Relaxed structures: Zn0.5625Cd0.4375Se/Hg0.1875Zn0.25Cd0.3125Mg0.25Se on Zn0.625Cd0.375Se(001)

Each layer is strained to the substrate's lattice, and an alloy is one quasirandom cell.

Bulk Hg0.1875Zn0.25Cd0.3125Mg0.25Se, strained in its (001) plane (5 Cd, 3 Hg, 4 Mg, 16 Se and 4 Zn atoms), relaxed in r2SCAN+rVV10:
32
Lattice="8.235 0 0 0 8.235 0 0 0 12.2914" pbc="T T T"
Cd 0.021 0.055 0.721
Zn 4.088 0.077 0.725
Mg 0.028 4.05 0.723
Hg 4.082 4.06 0.717
Se 6.064 0.025 2.168
Se 6.249 4.125 2.246
Se 2.156 0.115 2.268
Se 1.986 4.005 2.353
Zn 2.044 2.038 3.805
Cd 6.199 2.051 3.825
Cd 2.039 6.2 3.815
Cd 6.193 6.215 3.822
Se 0.114 2.045 5.343
Se 4.011 2.041 5.253
Se 4.117 6.191 5.417
Se 8.232 6.183 5.506
Mg 8.234 0.055 6.94
Mg 0 4.06 6.94
Cd 4.123 0.063 6.981
Hg 4.125 4.052 6.976
Se 2 0.131 8.508
Se 6.238 0.057 8.544
Se 2 3.981 8.542
Se 6.24 4.039 8.576
Zn 2.075 2.035 10.023
Zn 6.193 2.031 9.998
Hg 2.056 6.185 10
Mg 6.164 6.18 10.004
Se 4.127 1.945 11.394
Se 0.013 2.102 11.366
Se 8.16 6.115 11.566
Se 4.157 6.313 11.597

A superlattice of the two layers (20 Cd, 4 Hg, 5 Mg, 48 Se and 19 Zn atoms), relaxed in r2SCAN:
96
Lattice="8.235 0 0 0 8.235 0 0 0 36.0768" pbc="T T T"
Zn 0.043 0.031 0.63
Zn 4.077 0.038 0.633
Zn 0.048 4.082 0.66
Cd 4.066 4.075 0.688
Se 6.175 0.038 1.906
Se 2.061 0.094 2.048
Se 6.292 4.109 2.079
Se 1.94 4.005 2.23
Zn 2.035 1.979 3.614
Cd 6.185 2.006 3.646
Cd 2.048 6.231 3.63
Cd 6.194 6.256 3.593
Se 0.119 1.927 5.124
Se 3.989 1.941 5.099
Se 4.131 6.282 5.23
Se 8.226 6.284 5.253
Cd 0.048 4.065 6.647
Cd 4.07 4.07 6.646
Zn 0.034 0.029 6.658
Zn 4.079 0.034 6.654
Se 6.185 0.121 7.961
Se 2.043 0.003 8.086
Se 6.178 4.002 8.196
Se 2.058 4.122 8.327
Zn 6.205 1.986 9.546
Cd 6.214 6.251 9.549
Zn 2.032 1.992 9.554
Zn 2.033 6.251 9.558
Se 4.121 1.916 10.85
Se 0 2.035 10.963
Se 4.008 6.304 10.974
Se 0.121 6.188 11.086
Cd 4.082 4.07 12.342
Zn 0.03 0.032 12.397
Zn 4.084 0.035 12.397
Zn 0.036 4.077 12.386
Se 6.172 8.234 13.69
Se 2.057 0.124 13.801
Se 6.269 4.134 13.785
Se 1.972 3.998 13.9
Zn 2.038 2.025 15.344
Cd 2.054 6.212 15.32
Cd 6.17 2.033 15.352
Cd 6.172 6.222 15.383
Se 3.993 1.938 16.846
Se 0.106 2.093 16.824
Se 0.022 6.13 16.961
Se 4.085 6.317 16.989
Zn 4.053 0.06 18.437
Mg 0.058 4.069 18.412
Hg 4.054 4.08 18.422
Cd 0.039 0.04 18.455
Se 6.055 0.022 19.845
Se 6.254 4.13 19.9
Se 2.155 0.101 20.013
Se 1.974 4.009 20.08
Zn 2.043 2.038 21.518
Cd 6.203 2.062 21.492
Cd 2.038 6.188 21.546
Cd 6.193 6.207 21.496
Se 4.026 2.045 22.941
Se 0.101 2.042 23.036
Se 4.135 6.19 23.113
Se 8.215 6.176 23.202
Mg 8.228 0.046 24.619
Mg 8.231 4.056 24.62
Cd 4.13 0.066 24.665
Hg 4.138 4.051 24.665
Se 1.996 0.13 26.176
Se 6.244 0.056 26.225
Se 1.999 3.979 26.209
Se 6.25 4.048 26.259
Zn 2.077 2.036 27.69
Zn 6.2 2.036 27.665
Hg 2.05 6.183 27.665
Mg 6.153 6.186 27.678
Se 0.015 2.114 29.031
Se 4.132 1.948 29.051
Se 8.151 6.105 29.228
Se 4.153 6.313 29.26
Cd 0.01 0.054 30.654
Zn 4.092 0.082 30.671
Mg 0.029 4.051 30.683
Hg 4.099 4.06 30.669
Se 6.067 0.032 32.114
Se 2.147 0.135 32.183
Se 6.255 4.122 32.216
Se 1.998 3.994 32.295
Cd 2.052 6.215 33.704
Zn 2.044 2.03 33.754
Cd 6.195 2.044 33.793
Cd 6.201 6.228 33.774
Se 3.998 1.961 35.216
Se 0.121 2.056 35.299
Se 4.097 6.273 35.335
Se 0.04 6.174 35.412
